Relaxed surfaces of CsAlO2 (P2/m)

Miller indices refer to the conventional cell with roughly a = 5.8 Å, b = 5.8 Å, c = 8.5 Å, beta = 99.9°. A slab's termination, or an adsorbate's site, needn't be the most stable one. Unless it was free, the lattice is the bulk crystal's, which may come from another functional.

A (100) slab (16 Al, 16 Cs and 32 O atoms), relaxed in r2SCAN with the first 26 atoms held:
64
Lattice="8.3135 0 0 0 11.4975 0 0 0 28.1493" pbc="T T F"
O 6.788 0 12.18
O 6.788 5.749 12.18
O 1.118 1.432 12.342
O 1.118 4.316 12.342
O 1.118 7.181 12.342
O 1.118 10.065 12.342
Al 2.134 2.874 12.485
Al 2.134 8.623 12.485
Cs 6.198 2.874 12.616
Cs 6.198 8.623 12.616
Cs 4.042 0 12.828
Cs 4.042 5.749 12.828
O 2.91 2.874 14.075
O 2.91 8.623 14.075
Cs 1.778 0 15.321
Cs 1.778 5.749 15.321
Cs 7.936 2.874 15.533
Cs 7.936 8.623 15.533
Al 3.686 2.874 15.664
Al 3.686 8.623 15.664
O 4.703 1.432 15.808
O 4.703 4.316 15.808
O 4.703 7.181 15.808
O 4.703 10.065 15.808
O 7.345 0 15.969
O 7.345 5.749 15.969
O 3.323 8.623 8.555
Cs 2.944 5.97 8.728
Cs 2.944 11.276 8.728
Cs 0.201 8.623 9.316
Cs 0.242 2.874 9.446
O 5.537 1.424 9.889
O 5.537 4.325 9.889
Al 4.44 8.623 9.88
O 8.179 0.018 10.038
O 8.179 5.73 10.038
O 5.499 7.182 9.958
O 5.499 10.064 9.958
Al 4.703 2.874 10.151
Al 6.433 5.797 10.399
Al 6.433 11.449 10.399
O 3.3 2.874 11.097
O 3.481 8.623 11.371
Al 0.261 5.754 11.824
Al 0.261 11.492 11.824
Al 5.56 0.006 16.326
Al 5.56 5.743 16.326
O 2.339 2.874 16.778
O 2.52 8.623 17.052
Al 7.701 0.048 17.75
Al 7.701 5.701 17.75
Al 1.117 8.623 17.998
O 5.955 5.767 18.111
O 5.955 11.479 18.111
O 0.321 1.433 18.191
O 0.321 4.316 18.191
Al 1.38 2.874 18.27
O 0.283 7.173 18.26
O 0.283 10.074 18.26
Cs 5.578 8.623 18.704
Cs 5.619 2.874 18.834
Cs 2.877 0.221 19.421
Cs 2.877 5.528 19.421
O 2.497 2.874 19.595
